Relaxed structures from a DFT study of Ti(CH3C(CH2)CH3)F3 adsorbed on Al-terminated Al3Ti(110)

They can include metastable forms and reference structures, such as a clean host or a free molecule. Learned potentials proposed many of the starting structures, and made any amorphous part.

A slab (Al66C4F3H8Ti19), relaxed in rev-vdW-DF2 with the first 48 atoms held:
100
Lattice="10.842 0 0 -2.7105 12.9145 0 0 0 27.5" pbc="T T F"
Al 1.355 2.152 6
Al 4.066 2.152 6
Al 6.776 2.152 6
Al 9.487 2.152 6
Al -1.355 6.457 6
Al 1.355 6.457 6
Al 4.066 6.457 6
Al 6.776 6.457 6
Al -1.355 10.762 6
Al 1.355 10.762 6
Al 4.066 10.762 6
Al 6.776 10.762 6
Al 0 0 7.355
Ti 2.711 0 7.355
Al 5.421 0 7.355
Ti 8.132 0 7.355
Ti 0 4.305 7.355
Al 2.71 4.305 7.355
Ti 5.421 4.305 7.355
Al 8.132 4.305 7.355
Al 0 8.61 7.355
Ti 2.711 8.61 7.355
Al 5.421 8.61 7.355
Ti 8.131 8.61 7.355
Al 1.355 2.152 8.71
Al 4.066 2.152 8.71
Al 6.776 2.152 8.71
Al 9.487 2.152 8.71
Al -1.355 6.457 8.71
Al 1.355 6.457 8.71
Al 4.066 6.457 8.71
Al 6.776 6.457 8.71
Al -1.355 10.762 8.71
Al 1.355 10.762 8.71
Al 4.066 10.762 8.71
Al 6.776 10.762 8.71
Ti 0 0 10.066
Al 2.711 0 10.066
Ti 5.421 0 10.066
Al 8.132 0 10.066
Al 0 4.305 10.066
Ti 2.71 4.305 10.066
Al 5.421 4.305 10.066
Ti 8.132 4.305 10.066
Ti 0 8.61 10.066
Al 2.711 8.61 10.066
Ti 5.421 8.61 10.066
Al 8.131 8.61 10.066
Al 9.497 2.147 11.366
Al 1.358 2.15 11.382
Al 4.069 2.156 11.412
Al 6.78 2.157 11.431
Al -1.35 6.463 11.38
Al 1.355 6.463 11.382
Al 4.066 6.457 11.415
Al 6.784 6.454 11.404
Al -1.353 10.764 11.411
Al 1.358 10.771 11.414
Al 4.065 10.763 11.414
Al 6.774 10.755 11.411
Ti -0.005 4.307 12.748
Ti 5.444 4.299 12.738
Ti 2.712 0.034 12.799
Ti 8.139 0.013 12.776
Ti 2.707 8.594 12.798
Ti 8.135 8.591 12.785
Al 2.705 4.311 12.871
Al 8.136 12.885 12.949
Al 5.423 0.078 13.034
Al 8.144 4.295 12.953
Al 0.003 8.638 12.954
Al 5.413 8.536 13.053
Al 9.52 2.141 13.984
Al 1.322 2.154 14.015
Al -1.322 6.469 14.009
Al 1.326 6.47 14.02
Al 6.825 6.449 14.14
Al -1.351 10.765 14.069
Al 1.363 10.776 14.066
Al 4.071 10.77 14.061
Al 6.773 10.754 14.062
Al 4.011 2.244 14.169
Al 6.807 2.161 14.214
Al 4.011 6.36 14.178
Ti 5.614 4.207 15.62
F 4.073 2.917 15.899
F 4.139 5.615 15.862
F 6.712 5.947 15.881
H 7.755 1.805 16.352
C 6.758 2.271 16.408
H 8.731 4.147 16.542
H 6.012 1.514 16.69
C 6.765 3.497 17.234
C 8.13 4.11 17.466
H 8.056 5.134 17.857
H 4.849 3.14 18.241
H 8.696 3.505 18.201
C 5.845 3.562 18.44
H 5.719 4.598 18.794
H 6.277 2.984 19.28

A slab (Al66C4F3H8Ti19), relaxed in rev-vdW-DF2 with the first 48 atoms held:
100
Lattice="10.842 0 0 -2.7105 12.9145 0 0 0 27.5" pbc="T T F"
Al 1.355 2.152 6
Al 4.066 2.152 6
Al 6.776 2.152 6
Al 9.487 2.152 6
Al -1.355 6.457 6
Al 1.355 6.457 6
Al 4.066 6.457 6
Al 6.776 6.457 6
Al -1.355 10.762 6
Al 1.355 10.762 6
Al 4.066 10.762 6
Al 6.776 10.762 6
Al 0 0 7.355
Ti 2.711 0 7.355
Al 5.421 0 7.355
Ti 8.132 0 7.355
Ti 0 4.305 7.355
Al 2.71 4.305 7.355
Ti 5.421 4.305 7.355
Al 8.132 4.305 7.355
Al 0 8.61 7.355
Ti 2.711 8.61 7.355
Al 5.421 8.61 7.355
Ti 8.131 8.61 7.355
Al 1.355 2.152 8.71
Al 4.066 2.152 8.71
Al 6.776 2.152 8.71
Al 9.487 2.152 8.71
Al -1.355 6.457 8.71
Al 1.355 6.457 8.71
Al 4.066 6.457 8.71
Al 6.776 6.457 8.71
Al -1.355 10.762 8.71
Al 1.355 10.762 8.71
Al 4.066 10.762 8.71
Al 6.776 10.762 8.71
Ti 0 0 10.066
Al 2.711 0 10.066
Ti 5.421 0 10.066
Al 8.132 0 10.066
Al 0 4.305 10.066
Ti 2.71 4.305 10.066
Al 5.421 4.305 10.066
Ti 8.132 4.305 10.066
Ti 0 8.61 10.066
Al 2.711 8.61 10.066
Ti 5.421 8.61 10.066
Al 8.131 8.61 10.066
Al 4.073 2.149 11.416
Al 6.777 2.147 11.413
Al 1.358 2.158 11.409
Al 9.488 2.155 11.409
Al 4.065 6.45 11.402
Al 1.352 6.46 11.371
Al 6.775 6.456 11.371
Al -1.365 10.769 11.37
Al 1.346 10.76 11.397
Al 4.061 10.763 11.418
Al 6.772 10.769 11.383
Al -1.356 6.457 11.456
Ti 8.114 8.62 12.738
Ti 0.016 4.308 12.755
Ti 5.433 4.322 12.791
Ti 2.694 8.599 12.751
Ti -0.006 12.89 12.795
Ti 5.418 12.888 12.8
Al -0.036 8.599 12.86
Al 5.422 8.609 12.886
Al 10.836 0.024 12.956
Al 2.721 4.334 13.01
Al 8.161 4.315 12.999
Al 2.712 12.841 13.059
Al 6.822 6.468 13.997
Al -1.41 10.758 13.997
Al 6.792 10.761 14.017
Al 4.075 2.146 14.07
Al 6.774 2.145 14.061
Al 1.363 2.156 14.062
Al 9.492 2.157 14.065
Al 1.34 6.481 14.063
Al 4.141 6.473 14.137
Al 1.275 10.737 14.12
Al -1.359 6.502 14.246
Al 4.104 10.687 14.185
Ti 2.577 8.521 15.392
F 1.317 10.007 15.842
F 3.909 7.111 15.882
F 3.946 9.963 15.884
C 1.041 6.868 16.131
C -0.503 6.73 16.163
H -0.905 8.891 16.246
H -0.46 4.562 16.521
H 1.522 5.933 16.478
H 8.602 7.881 16.834
C -1.143 7.967 16.794
H 1.353 7.611 16.915
H 8.846 5.34 16.973
C -0.901 5.476 16.952
H -0.774 8.096 17.832
H -0.555 5.556 18.001

A slab (Al66C4F3H8Ti19), relaxed in rev-vdW-DF2 with the first 48 atoms held:
100
Lattice="10.842 0 0 -2.7105 12.9145 0 0 0 27.5" pbc="T T F"
Al 1.355 2.152 6
Al 4.066 2.152 6
Al 6.776 2.152 6
Al 9.487 2.152 6
Al -1.355 6.457 6
Al 1.355 6.457 6
Al 4.066 6.457 6
Al 6.776 6.457 6
Al -1.355 10.762 6
Al 1.355 10.762 6
Al 4.066 10.762 6
Al 6.776 10.762 6
Al 0 0 7.355
Ti 2.711 0 7.355
Al 5.421 0 7.355
Ti 8.132 0 7.355
Ti 0 4.305 7.355
Al 2.71 4.305 7.355
Ti 5.421 4.305 7.355
Al 8.132 4.305 7.355
Al 0 8.61 7.355
Ti 2.711 8.61 7.355
Al 5.421 8.61 7.355
Ti 8.131 8.61 7.355
Al 1.355 2.152 8.71
Al 4.066 2.152 8.71
Al 6.776 2.152 8.71
Al 9.487 2.152 8.71
Al -1.355 6.457 8.71
Al 1.355 6.457 8.71
Al 4.066 6.457 8.71
Al 6.776 6.457 8.71
Al -1.355 10.762 8.71
Al 1.355 10.762 8.71
Al 4.066 10.762 8.71
Al 6.776 10.762 8.71
Ti 0 0 10.066
Al 2.711 0 10.066
Ti 5.421 0 10.066
Al 8.132 0 10.066
Al 0 4.305 10.066
Ti 2.71 4.305 10.066
Al 5.421 4.305 10.066
Ti 8.132 4.305 10.066
Ti 0 8.61 10.066
Al 2.711 8.61 10.066
Ti 5.421 8.61 10.066
Al 8.131 8.61 10.066
Al 4.07 2.148 11.376
Al 6.773 2.147 11.383
Al 9.483 2.148 11.416
Al 1.361 2.156 11.402
Al 1.352 6.454 11.443
Al 4.072 6.463 11.369
Al 6.775 6.459 11.379
Al 9.486 6.453 11.409
Al -1.355 10.758 11.417
Al 1.354 10.755 11.41
Al 4.065 10.762 11.413
Al 6.779 10.769 11.416
Ti 0.006 4.309 12.74
Ti 2.711 0.018 12.79
Ti 8.125 0.026 12.798
Ti 5.417 4.306 12.751
Ti 2.709 8.585 12.788
Ti 8.129 8.583 12.797
Al 2.721 4.309 12.909
Al 8.128 4.297 12.887
Al 0.001 8.548 13.03
Al 5.417 8.64 12.955
Al 2.708 12.885 12.954
Al -0.005 0.069 13.061
Al 4.1 2.143 14.004
Al 6.742 2.143 14.019
Al 4.075 6.462 13.999
Al 6.729 6.462 14.01
Al 1.406 2.191 14.135
Al -1.359 10.758 14.067
Al 1.348 10.752 14.061
Al 4.064 10.765 14.074
Al 6.78 10.769 14.07
Al 9.429 2.205 14.195
Al 1.383 6.409 14.204
Al 9.44 6.423 14.151
Ti 0.074 4.397 15.545
F 1.397 2.872 15.843
F 9.542 2.864 15.905
F 9.419 5.719 15.858
H 3.493 6.493 16.468
H 1.509 8.095 16.468
H 3.244 4.742 16.743
C 1.43 5.957 16.966
H -0.085 7.532 17.045
C 2.931 5.748 17.059
C 1 7.402 17.16
C 0.635 4.95 17.575
H 1.119 4.057 17.982
H -0.32 5.222 18.035
H 3.25 5.884 18.11
H 1.265 7.717 18.188

A slab (Al66C4F3H8Ti19), relaxed in rev-vdW-DF2 with the first 48 atoms held:
100
Lattice="10.842 0 0 -2.7105 12.9145 0 0 0 27.5" pbc="T T F"
Al 1.355 2.152 6
Al 4.066 2.152 6
Al 6.776 2.152 6
Al 9.487 2.152 6
Al -1.355 6.457 6
Al 1.355 6.457 6
Al 4.066 6.457 6
Al 6.776 6.457 6
Al -1.355 10.762 6
Al 1.355 10.762 6
Al 4.066 10.762 6
Al 6.776 10.762 6
Al 0 0 7.355
Ti 2.711 0 7.355
Al 5.421 0 7.355
Ti 8.132 0 7.355
Ti 0 4.305 7.355
Al 2.71 4.305 7.355
Ti 5.421 4.305 7.355
Al 8.132 4.305 7.355
Al 0 8.61 7.355
Ti 2.711 8.61 7.355
Al 5.421 8.61 7.355
Ti 8.131 8.61 7.355
Al 1.355 2.152 8.71
Al 4.066 2.152 8.71
Al 6.776 2.152 8.71
Al 9.487 2.152 8.71
Al -1.355 6.457 8.71
Al 1.355 6.457 8.71
Al 4.066 6.457 8.71
Al 6.776 6.457 8.71
Al -1.355 10.762 8.71
Al 1.355 10.762 8.71
Al 4.066 10.762 8.71
Al 6.776 10.762 8.71
Ti 0 0 10.066
Al 2.711 0 10.066
Ti 5.421 0 10.066
Al 8.132 0 10.066
Al 0 4.305 10.066
Ti 2.71 4.305 10.066
Al 5.421 4.305 10.066
Ti 8.132 4.305 10.066
Ti 0 8.61 10.066
Al 2.711 8.61 10.066
Ti 5.421 8.61 10.066
Al 8.131 8.61 10.066
Al 4.066 2.147 11.382
Al 6.771 2.146 11.38
Al 1.355 2.153 11.415
Al 9.48 2.156 11.405
Al 1.352 6.454 11.411
Al 4.063 6.46 11.382
Al 6.766 6.463 11.366
Al 9.483 6.452 11.432
Al -1.355 10.762 11.414
Al 1.353 10.754 11.414
Al 4.064 10.76 11.411
Al 6.779 10.769 11.411
Ti -0.022 4.311 12.738
Ti 5.427 4.303 12.748
Ti 2.715 0.016 12.798
Ti 8.128 0.019 12.785
Ti 2.71 8.576 12.799
Ti 8.125 8.597 12.776
Al 2.717 4.299 12.871
Al 5.418 8.64 12.949
Al 8.12 4.315 12.953
Al -0.001 8.531 13.034
Al 2.708 12.886 12.954
Al 0.008 0.073 13.053
Al 4.096 2.14 14.02
Al 6.744 2.141 14.009
Al 4.101 6.456 14.015
Al 6.744 6.469 13.985
Al 9.44 2.161 14.141
Al 1.348 10.749 14.066
Al -1.36 10.754 14.061
Al 4.063 10.759 14.069
Al 6.78 10.771 14.062
Al 1.411 2.25 14.178
Al 1.412 6.367 14.168
Al 9.458 6.447 14.215
Ti -0.189 4.403 15.621
F 9.554 2.664 15.882
F 1.286 2.995 15.862
F 1.351 5.694 15.898
C 9.508 6.337 16.409
H 8.508 6.798 16.352
H 7.541 4.456 16.555
H -0.593 7.1 16.688
C 9.508 5.114 17.238
C 8.145 4.497 17.477
H 8.225 3.473 17.868
H 7.581 5.101 18.213
H 0.583 5.484 18.238
C -0.411 5.059 18.442
H -0.28 4.026 18.803
H -0.843 5.641 19.279

A slab (Al66C4F3H8Ti19), relaxed in rev-vdW-DF2 with the first 48 atoms held:
100
Lattice="10.842 0 0 -2.7105 12.9145 0 0 0 27.5" pbc="T T F"
Al 1.355 2.152 6
Al 4.066 2.152 6
Al 6.776 2.152 6
Al 9.487 2.152 6
Al -1.355 6.457 6
Al 1.355 6.457 6
Al 4.066 6.457 6
Al 6.776 6.457 6
Al -1.355 10.762 6
Al 1.355 10.762 6
Al 4.066 10.762 6
Al 6.776 10.762 6
Al 0 0 7.355
Ti 2.711 0 7.355
Al 5.421 0 7.355
Ti 8.132 0 7.355
Ti 0 4.305 7.355
Al 2.71 4.305 7.355
Ti 5.421 4.305 7.355
Al 8.132 4.305 7.355
Al 0 8.61 7.355
Ti 2.711 8.61 7.355
Al 5.421 8.61 7.355
Ti 8.131 8.61 7.355
Al 1.355 2.152 8.71
Al 4.066 2.152 8.71
Al 6.776 2.152 8.71
Al 9.487 2.152 8.71
Al -1.355 6.457 8.71
Al 1.355 6.457 8.71
Al 4.066 6.457 8.71
Al 6.776 6.457 8.71
Al -1.355 10.762 8.71
Al 1.355 10.762 8.71
Al 4.066 10.762 8.71
Al 6.776 10.762 8.71
Ti 0 0 10.066
Al 2.711 0 10.066
Ti 5.421 0 10.066
Al 8.132 0 10.066
Al 0 4.305 10.066
Ti 2.71 4.305 10.066
Al 5.421 4.305 10.066
Ti 8.132 4.305 10.066
Ti 0 8.61 10.066
Al 2.711 8.61 10.066
Ti 5.421 8.61 10.066
Al 8.131 8.61 10.066
Al 4.073 2.148 11.405
Al 1.355 2.152 11.415
Al 6.782 2.158 11.38
Al 9.486 2.158 11.382
Al 4.063 6.45 11.411
Al -1.353 6.466 11.414
Al 1.355 6.458 11.414
Al 6.778 6.459 11.411
Al -1.352 10.765 11.412
Al 1.358 10.767 11.431
Al 4.076 10.757 11.366
Al 6.779 10.76 11.382
Ti 8.126 0.002 12.749
Ti 0.022 12.908 12.738
Ti -0.004 4.289 12.798
Ti 5.424 4.286 12.785
Ti 2.717 8.623 12.776
Ti 8.133 8.643 12.799
Al 10.836 0.006 12.871
Al 5.424 8.58 12.949
Al 8.134 4.333 12.954
Al 0.001 8.688 13.034
Al 2.723 12.904 12.952
Al 2.703 4.231 13.054
Al 6.809 2.164 14.009
Al 9.457 2.165 14.02
Al 4.098 10.751 13.985
Al 6.742 10.763 14.015
Al 4.113 2.143 14.141
Al 4.062 6.449 14.062
Al -1.348 6.471 14.066
Al 1.36 6.465 14.062
Al 6.78 6.46 14.069
Al 1.3 2.055 14.178
Al 1.385 10.771 14.214
Al -1.411 10.852 14.168
Ti 0.19 12.815 15.621
F 1.427 1.309 15.862
F 4.002 1.636 15.882
F -1.35 11.525 15.898
H 2.335 10.419 16.354
C 1.335 10.879 16.41
H 3.297 12.764 16.566
H 0.593 10.114 16.685
C 1.33 12.1 17.242
C 2.691 12.719 17.485
H 5.318 0.826 17.881
H -0.587 11.721 18.239
H 3.254 12.113 18.222
C 0.403 12.152 18.444
H 2.978 0.271 18.801
H 0.838 11.574 19.283
